Relaxed structures: amorphous As15Ge7Se78

A learned potential made each cell by melting and quenching, and DFT then relaxed it at 0 K.

A cell of the glass, with its volume free (As14Ge7Se76), relaxed in r2SCAN+rVV10:
97
Lattice="14.3737 0 0 0 14.3737 0 0 0 14.3737" pbc="T T T"
Se 6.344 12.576 0.126
Se 3.176 1.312 0.428
Se 13.724 1.938 0.435
Se 6.147 5.985 0.528
Se 1.417 9.99 0.649
Se 12.315 12.39 0.624
Se 1.125 0.374 0.878
Se 10.485 13.899 0.928
Se 6.942 0.294 1.034
Ge 11.501 4.992 1.048
Se 9.757 6.614 1.172
Se 6.982 9.19 1.212
As 8.085 11.344 1.294
Se 13.629 6.049 1.368
Se 1.493 11.781 2.127
Se 12.797 8.085 2.36
Se 3.47 2.509 2.53
Ge 12.985 2.19 2.689
Se 10.982 3.44 2.791
Ge 5.767 5.319 2.766
Se 5.765 2.914 2.855
As 3.763 8.188 3.047
Se 3.725 11.827 2.975
Se 10.737 7.403 3.174
Ge 10.625 13.786 3.311
Ge 7.077 14.114 3.367
Se 7.299 11.783 3.581
Se 0.39 3.359 3.746
Se 3.715 5.922 3.825
Se 12.82 0.134 3.912
Se 1.526 8.738 3.931
Se 7.57 6.217 3.959
Se 10.419 11.482 4.033
Se 8.989 0.845 4.27
Se 12.659 10.84 4.315
Se 5.337 9.186 4.61
Se 5.337 0.453 4.863
Se 1.666 13.593 5.078
Se 0.789 6.974 5.261
As 3.174 11.735 5.328
As 6.285 7.283 5.738
As 0.305 2.439 5.963
Se 8.16 8.793 6.137
Se 5.166 12.875 6.142
As 11.122 2.354 6.409
Se 10.743 6.118 6.544
Se 2.098 3.925 6.588
Se 9.437 4.106 6.676
Se 12.531 10.505 6.666
Se 12.949 3.802 6.985
Se 5.464 3.748 7.103
Se 0.593 13.425 7.184
As 3.629 2.235 7.378
As 0.914 8.072 7.404
Se 0.303 11.095 7.398
Se 8.254 13.328 7.393
Se 6.885 1.905 7.546
Se 9.428 7.628 7.743
Se 3.298 8.541 7.678
Se 10.565 13.362 7.741
Se 11.145 1.125 8.515
Se 0.36 6.021 8.519
As 5.788 11.06 8.585
Se 6.255 7.338 9.062
Se 12.76 6.983 9.408
Se 3.995 7.075 9.435
Se 7.108 12.871 9.445
Se 7.892 2.321 9.653
Se 3.488 2.524 9.786
Se 3.728 11.482 9.888
Se 6.909 9.437 9.984
Se 2.431 0.565 10.532
Se 14.237 12.723 10.475
Se 9.286 5.384 10.743
Se 4.007 13.351 11.28
As 10.665 8.725 11.405
As 6.336 2.253 11.485
Ge 13.618 6.86 11.629
Se 5.733 4.625 11.725
As 2.127 5.41 11.733
Se 11.219 13.989 11.709
Se 8.661 7.396 11.775
Se 1.418 7.758 11.759
Se 13.517 10.83 11.762
Se 13.516 0.09 11.853
Se 14.23 4.602 12.022
Se 9.64 10.575 12.591
Se 8.423 2.171 12.752
Ge 11.622 11.893 12.769
As 9.088 4.471 12.981
Se 12.123 7.896 13.141
Se 4.143 8.769 13.177
Se 2.783 10.692 13.22
Se 6.368 9.408 13.296
Se 11.375 3.787 13.375
As 4.904 4.157 13.932
Se 2.677 5.057 14.032

A cell of the glass, with its volume free (As16Ge7Se80), relaxed in r2SCAN+rVV10:
103
Lattice="14.5942 0 0 0 14.5942 0 0 0 14.5942" pbc="T T T"
Ge 11.477 13.773 0.004
Se 4.966 0.396 0.351
Se 9.941 10.155 0.512
Se 7.826 11.054 0.546
Se 2.045 11.13 0.704
Se 3.449 3.859 0.908
Se 6.864 2.026 1.048
As 8.064 13.515 0.989
Se 6.637 6.803 1.114
Se 1.425 0.046 1.283
Se 12.209 3.926 1.533
As 12.745 1.616 1.954
Se 4.536 7.383 1.964
Se 10.231 13.807 2.046
Se 8.264 3.902 2.182
Se 0.557 1.915 2.353
Se 12.286 7.617 2.588
As 4.737 14.323 2.579
Se 3.504 5.36 2.68
Se 13.4 12.526 2.851
As 1.25 12.777 2.86
Se 9.999 7.568 3.087
Se 7.005 13.608 3.184
Se 4.797 2.016 3.624
As 7.178 9.414 3.632
Se 1.727 8.549 3.74
As 11.635 4.454 3.82
Se 5.081 10.569 3.938
Se 13.371 6.129 4.118
Se 7.7 3.203 4.288
Se 8.839 11.032 4.303
Se 12.664 2.615 5.039
Se 7.763 5.592 5.045
Ge 3.715 8.903 4.968
As 13.432 13.634 4.979
Se 1.135 14.139 4.988
As 9.908 8.975 5.114
Se 0.63 10.253 5.14
As 12.894 9.87 5.341
As 10.417 1.769 5.56
Se 4.647 6.791 5.613
Se 7.685 8.303 5.832
Se 4.56 1.152 5.851
Se 1.303 5.183 5.937
Se 11.489 6.52 6.596
Se 13.435 11.792 6.688
Se 10.995 14.244 6.698
As 1.5 2.996 6.938
Se 4.045 3.032 7.131
Se 3.418 9.866 7.117
Se 6.559 11.985 7.052
Se 12.882 8.307 7.249
As 3.054 6.156 7.306
Se 10.405 3.245 7.43
Ge 7.962 5.445 7.438
Se 14.106 0.376 7.703
Se 1.846 8.241 7.707
Se 10.178 10.626 7.872
Se 8.118 3.135 8.02
Se 9.858 6.567 8.383
Ge 8.495 12.204 8.419
Se 9.46 14.396 8.522
Se 0.244 4.122 8.726
Se 6.153 6.31 8.734
Se 1.621 0.434 8.82
Se 5.545 14.574 8.769
As 5.451 12.211 9.214
As 12.642 1.181 9.457
Se 1.049 11.434 9.636
Se 11.153 10.706 10.01
Se 4.977 3.112 10.366
Se 3.809 9.376 10.448
Se 14.186 2.732 10.513
Se 7.483 11.825 10.525
Ge 0.758 13.605 10.525
Se 4.284 0.849 10.597
Se 7.453 5.796 10.714
Se 10.257 8.729 11.003
Se 13.049 14.022 11.037
Se 3.62 7.151 11.188
Se 9.948 2.326 11.37
Se 12.083 7.362 11.472
Se 0.404 10.401 11.661
Se 7.93 1.227 11.954
As 1.329 6.986 11.996
Se 7.18 7.758 12.014
Se 1.742 4.575 12.193
Se 4.318 10.674 12.309
Se 2.002 13.793 12.514
Se 4.916 3.634 12.642
Se 9.924 13.191 12.894
Ge 2.118 11.447 13.017
As 11.098 11.072 13.116
Ge 7.089 2.951 13.397
Se 10.539 3.111 13.486
Se 8.716 4.7 13.6
Se 5.537 7.255 13.555
Se 12.423 7.505 13.813
Se 12.848 1.081 14.188
Se 1.55 7.507 14.311
Se 13.01 11.995 14.288
Se 1.346 3.87 14.388
Se 14.261 8.929 14.412

A cell of the glass, with its volume free (As14Ge7Se76), relaxed in r2SCAN+rVV10:
97
Lattice="14.3453 0 0 0 14.3453 0 0 0 14.3453" pbc="T T T"
As 7.103 9.646 0.043
Se 3.025 0.716 0.318
As 0.013 7.94 0.448
Se 9.176 4.201 0.647
Se 11 8.909 0.664
As 10.3 11.213 0.83
As 11.93 14.104 0.946
Se 14.291 2.653 0.988
Se 12.901 5.999 1.009
As 7.496 2.67 1.586
Se 2.063 7.566 1.698
Se 4.576 1.649 1.801
Se 5.583 5.43 1.752
Se 1.038 11.93 1.807
Se 8.743 0.585 1.866
Se 4.721 11.717 2.034
As 1.784 5.279 2.395
Se 8.911 7.216 2.692
As 2.679 10.713 3.03
Se 3.932 5.086 3.449
Se 7.762 10.862 3.359
Ge 7.027 6.105 3.519
Se 4.189 0.257 3.728
Se 1.194 1.997 3.823
Se 9.746 11.954 3.987
Se 12.628 7.949 4.067
Se 11.032 0.732 4.306
As 8.352 8.805 4.498
Se 1.019 5.533 4.684
Se 6.083 7.891 4.759
Se 7.692 4.249 4.893
As 1.987 7.714 4.952
Se 2.551 12.059 5.01
Se 3.177 1.771 5.165
Se 14.267 9.11 5.244
Se 13.911 2.571 5.388
Se 12.114 6.122 5.456
Se 9.126 1.008 5.676
Se 12.803 0.54 5.853
Ge 9.112 12.988 6.044
Se 3.814 10.541 6.267
As 5.942 4.309 6.576
Se 10.12 6.785 6.582
Se 6.029 1.898 6.839
Se 7.038 12.246 6.909
Se 2.579 7.167 7.234
Se 10.668 8.884 7.47
Se 10.894 12.353 7.498
Se 6.922 8.733 7.823
As 2.303 9.47 7.889
Se 0.618 12.432 7.883
Se 12.036 3.938 8.016
Se 4.064 13.828 8.162
Se 1.424 3.442 8.593
Se 7.206 4.942 8.553
As 13.665 2.264 8.678
Se 10.425 2.425 8.801
Se 5.893 6.882 8.845
As 4.795 1.637 8.939
Ge 7.807 12.039 9.162
Se 9.865 13.238 9.407
Se 13.624 7.416 9.455
Se 4.078 9.791 9.503
Ge 2.264 13.045 9.507
Ge 11.339 8.119 9.638
Se 13.584 11.559 9.579
Se 7.829 9.757 9.798
Se 9.941 6.263 10.199
Se 6.75 1.011 10.328
Se 3.227 6.097 10.451
Se 13.201 13.691 10.566
As 1.307 4.583 10.717
Se 6.485 13.107 10.844
Se 2.743 11.149 10.884
Se 13.173 2.309 11.115
Se 10.812 2.739 11.111
Se 0.385 8.666 11.104
Se 11.032 9.787 11.312
Se 1.094 14.186 11.253
Se 4.835 5.259 11.997
Se 2.34 2.878 12.115
Se 10.951 6.073 12.33
Se 1.181 7.257 12.807
Se 8.097 4.052 12.883
Se 7.8 7.828 12.941
Ge 10.137 8.241 12.909
Se 5.286 10.101 12.852
Se 4.304 13.826 13.149
Se 3.321 4.434 13.563
Se 8.5 11.463 13.58
Se 6.697 2.252 13.693
Se 13.356 4.308 13.818
Se 12.195 12.1 13.974
Se 13.822 0.72 14.138
Se 1.697 10.976 14.11
Ge 4.017 11.655 14.139
Se 9.936 0.539 14.186

A cell of the glass, with its volume free (As16Ge7Se80), relaxed in r2SCAN+rVV10:
103
Lattice="14.6601 0 0 0 14.6601 0 0 0 14.6601" pbc="T T T"
Se 10.77 12.206 0.016
As 12.371 8.644 0.194
Se 5.095 9.825 0.244
Se 4.87 2.607 0.298
Se 13.602 2.165 0.626
As 1.336 4.748 0.566
Se 10.393 7.212 0.647
Se 11.902 3.848 0.682
Se 7.09 5.774 0.693
Se 2.105 13 0.805
Se 0.287 11.531 1.065
Ge 7.154 0.424 1.322
Se 3.046 6.335 1.335
Se 7.161 9.31 1.424
Se 4.815 0.672 1.668
Ge 6.315 3.811 1.752
Se 8.18 2.396 2.194
Se 13.414 8.394 2.333
Se 1.785 3.172 2.368
As 6.218 7.291 2.369
Se 12.559 13.835 2.444
Se 8.423 13.43 2.491
Se 13.772 1.233 2.749
Se 4.78 12.486 2.949
Ge 3.149 4.906 3.201
Se 3.452 10.521 3.188
Se 11.736 9.582 3.568
Se 9.023 5.212 3.822
Se 5.331 4.219 3.887
Se 0.591 12.552 4.022
Se 7.938 7.285 4.115
Ge 6.873 12.568 4.077
Se 11.715 13.421 4.574
Se 7.85 10.476 4.681
Se 2.023 5.982 5.002
Se 2.005 10.843 4.957
Se 3.85 7.385 5.441
Se 12.91 9.936 5.529
Se 14.289 3.386 5.58
As 13.546 12.292 5.716
Se 9.424 4.403 5.973
Se 11.968 6.381 5.977
Se 6.532 13.707 6.176
Se 7.856 2.567 6.443
Se 1.794 2.876 6.453
Se 1.988 0.589 6.55
Se 4.511 12.597 6.595
As 11.57 1.486 6.759
As 4.769 5.64 6.868
Se 9.549 8.697 6.949
As 8.817 11.002 6.859
As 5.334 10.267 6.95
Se 9.466 0.278 7.117
Ge 13.057 4.638 7.209
Se 11 12.996 7.712
Se 6.401 7.023 8.022
As 12.253 7.591 8.074
Se 12.701 14.617 8.23
Se 11.484 3.303 8.402
Se 3.528 9.672 8.439
Se 7.055 10.832 8.518
Se 14.367 11.167 8.453
Se 7.053 3.16 8.626
Se 3.202 5.683 8.708
Se 14.106 6.089 8.735
Se 1.794 12.38 8.71
Se 1.69 0.019 8.891
As 5.662 1.187 9.01
Ge 4.465 7.612 9.266
Se 9.002 8.429 9.329
Se 10.459 6.538 9.394
Se 7.076 14.168 10.084
Se 0.627 3.019 10.394
Se 14.193 9.889 10.436
Se 1.245 8.295 10.522
Se 9.781 1.481 10.936
Se 4.753 1.935 11.129
Se 10.815 10.303 11.5
Se 12.448 13.465 11.501
Se 4.658 7.89 11.611
Se 14.215 1.375 11.67
As 2.962 9.607 11.717
Se 11.276 3.047 11.821
Se 1.013 4.89 11.77
Se 12.158 6.782 12.024
Ge 5.845 0.019 12.062
Se 7.343 11.109 12.125
As 10.157 14.022 12.054
Se 8.409 7.793 12.182
Se 1.32 14.55 12.189
Se 4.427 12.892 12.774
As 12.341 11.54 12.909
As 10.022 6.243 13.163
As 9.138 9.878 13.177
Se 2.585 3.993 13.279
Se 7.618 0.345 13.616
Se 0.36 10.376 13.662
Se 13.636 6.888 13.865
Se 10.25 2.907 14.011
Se 2.315 9.018 13.962
As 6.207 11.891 14.099
Se 10.776 14.58 14.366
Se 1.573 0.396 14.509

A cell of the glass, with its volume free (As14Ge7Se76), relaxed in r2SCAN+rVV10:
97
Lattice="14.3733 0 0 0 14.3733 0 0 0 14.3733" pbc="T T T"
As 12.719 14.187 0.455
Se 11.525 4.5 0.702
As 9.538 5.81 0.845
Se 12.581 7.985 0.786
Se 10.648 1.055 1.113
Se 1.728 8.481 1.153
Se 5.25 6.336 1.325
Se 6.28 4.229 1.548
Se 7.867 10.65 1.466
Ge 5.568 11.151 1.547
Se 5.476 13.513 1.674
Ge 0.656 1.673 1.862
Se 1.225 10.64 1.94
As 3.052 13.637 1.898
Se 3.025 1.677 2.059
Se 0.104 7.148 2.124
Se 10.666 7.648 2.08
Se 14.037 13.992 2.503
Se 8.35 4.659 2.636
Se 10.536 12.775 2.917
Se 13.94 3.456 2.961
Se 12.128 11.083 3.017
Se 4.818 9.871 3.396
Ge 2.678 10.818 3.82
Se 2.677 5.637 3.934
Se 2.814 13.146 4.275
Se 6.332 1.563 4.472
Se 12.546 6.277 4.521
Se 8.788 12.483 4.475
Se 8.677 1.74 4.726
Ge 0.996 4.152 4.725
Se 10.666 4.874 4.667
Se 13.544 11.712 4.837
Se 5.59 3.719 5.014
Se 8.982 6.468 5.181
Se 11.589 0.367 5.466
As 14.022 9.476 5.515
Se 2.078 9.614 5.757
Se 10.281 9.623 5.909
Se 2.101 2.462 5.983
Se 3.406 5.964 6.144
As 9.31 14.236 6.115
Se 13.949 5.4 6.203
Se 5.965 9.037 6.592
As 4 3.706 6.834
As 6.528 11.385 6.784
Se 9.866 7.544 7.068
Se 11.994 1.799 7.299
Se 10.402 11.093 7.678
Se 6.511 5.978 7.888
Se 13.693 9.904 7.872
Se 10.304 4.701 8.151
Se 0.629 11.844 8.255
As 13.954 0.892 8.457
As 7.115 8.225 8.575
Se 8.163 11.309 8.561
Se 4.967 11.68 8.609
Se 3.121 0.39 8.944
Se 12.655 7.244 8.909
Se 5.305 13.967 9.119
Se 1.302 4.742 9.191
Se 8.902 3.206 9.285
Se 2.174 8.395 9.291
Se 13.295 13.115 9.284
Ge 0.456 6.892 9.821
Ge 7.416 4.962 9.851
As 11.942 5.105 9.866
As 3.914 6.885 10.234
Se 13.218 1.945 10.5
Se 5.594 8.587 10.513
Se 5.444 3.993 10.704
Se 12.679 10.236 11.039
Ge 0.623 3.455 11.059
Se 8.571 6.687 11.092
Se 2.277 0.287 11.162
Se 2.741 11.359 11.252
As 10.364 10.816 11.354
Se 10.545 5.628 11.778
Se 10.852 13.14 11.932
Se 8.14 0.774 11.977
Se 2.598 2.463 11.967
Se 0.386 6.957 12.223
Se 7.456 11.71 12.182
Se 3.35 6.827 12.645
Se 13.908 4.812 12.711
Se 1.291 10.135 12.652
Se 13.708 11.342 12.881
Se 3.962 12.463 12.929
Se 6.173 3.729 12.967
Se 6.185 1.404 13.186
As 8.872 13.316 13.332
Se 5.654 6.999 13.487
Se 10.26 9.76 13.507
As 7.807 9.78 13.576
Se 10.534 2.73 13.869
Se 4.567 10.355 13.912
Se 14.141 1.577 14.008

A cell of the glass, with its volume free (As16Ge7Se80), relaxed in r2SCAN+rVV10:
103
Lattice="14.6439 0 0 0 14.6439 0 0 0 14.6439" pbc="T T T"
Se 0.838 3.285 0.179
Se 2.679 10.444 0.345
Ge 11.975 4.154 0.391
As 6.747 7.929 0.407
Se 7.061 0.071 0.484
Se 4.402 7.381 0.662
Se 13.469 2.391 0.951
As 12.002 7.63 1.092
Se 5.695 11.35 1.241
Se 9.412 11.484 1.248
Se 12.259 13.933 1.398
Se 1.147 5.245 1.617
Se 8.158 1.641 1.819
Ge 7.518 12.779 1.878
Se 4.544 3.112 1.954
Se 4.139 0.914 2.08
Se 11.62 5.574 2.283
Se 7.59 8.166 2.672
As 2.635 10.434 2.787
Se 1.267 12.432 2.827
As 10.974 12.447 2.812
Se 12.649 10.666 2.852
Se 1.102 8.559 3.059
Se 11.289 8.774 3.073
Se 14.581 4.74 3.501
As 7.116 1.161 3.913
As 1.018 1.413 3.896
Se 4.584 6.321 4.026
As 7.036 6.26 3.971
Se 7.742 13.459 4.146
Se 13.334 0.931 4.401
Se 5.972 10.394 4.473
Se 9.109 2.2 4.842
Se 1.443 3.586 4.938
Se 1.821 7.798 5.155
Ge 1.375 12.711 5.182
Se 4.389 2.915 5.486
Se 4.946 12.239 5.539
Se 2.057 0.273 5.743
As 4.88 5.167 6.138
Se 7.64 7.406 6.053
Se 13.955 12.223 6.235
Se 11.11 6.034 6.323
As 5.685 8.802 6.324
Se 2.913 11.323 6.33
Se 7.924 3.533 6.44
Se 11.106 13.856 6.385
Se 13.221 5.028 6.456
Se 14.592 8.608 6.493
As 13.4 14.541 6.602
Se 6.098 2.216 7.024
Se 2.927 5.597 7.443
As 10.198 0.975 7.734
Se 13.019 3.107 7.765
Se 11.399 7.645 8.095
Se 6.65 9.983 8.221
Se 8.15 14.458 8.327
Se 0.672 9.139 8.605
Se 4.174 7.041 8.903
Se 9.382 8.031 9.022
Se 8.961 12.418 9.13
Se 2.022 0.053 9.313
Se 6.249 6.106 9.346
As 4.557 10.425 9.307
As 3.565 1.862 9.536
Se 11.526 0.653 9.735
Se 0.561 6.968 9.716
Se 7.311 2.749 9.939
Se 13.273 3.925 10.005
Se 5.217 12.632 10.045
Se 12.271 11.465 10.318
Ge 10.701 13.229 10.528
Se 2.269 3.499 10.841
Se 5.655 4.266 10.767
Ge 3.079 13.264 10.909
Se 9.758 5.377 11.021
Se 0.155 2.544 11.079
Se 4.994 1.068 11.387
Se 2.211 7.226 11.366
Se 12.512 8.266 11.376
Se 4.877 9.181 11.439
Se 1.608 11.489 11.545
Se 7.125 8.891 11.756
Se 8.291 2.017 11.907
As 11.084 10.111 11.915
As 10.412 3.213 12.04
Ge 11.184 6.606 12.465
Se 7.823 11.032 12.744
Se 13.805 14.139 12.679
Se 3.4 0.026 12.79
Se 10.034 13.671 12.794
Se 13.014 5.293 13.248
Se 0.878 12.725 13.425
Se 1.274 7.159 13.542
As 4.859 5.702 13.626
Se 5.899 11.979 13.575
Ge 12.051 13.015 13.869
Se 12.272 10.669 13.977
Se 3.969 3.544 14.322
Se 7.162 5.651 14.297
Se 10.014 7.651 14.256
Se 0.726 9.321 14.262
Se 9.839 3.437 14.362
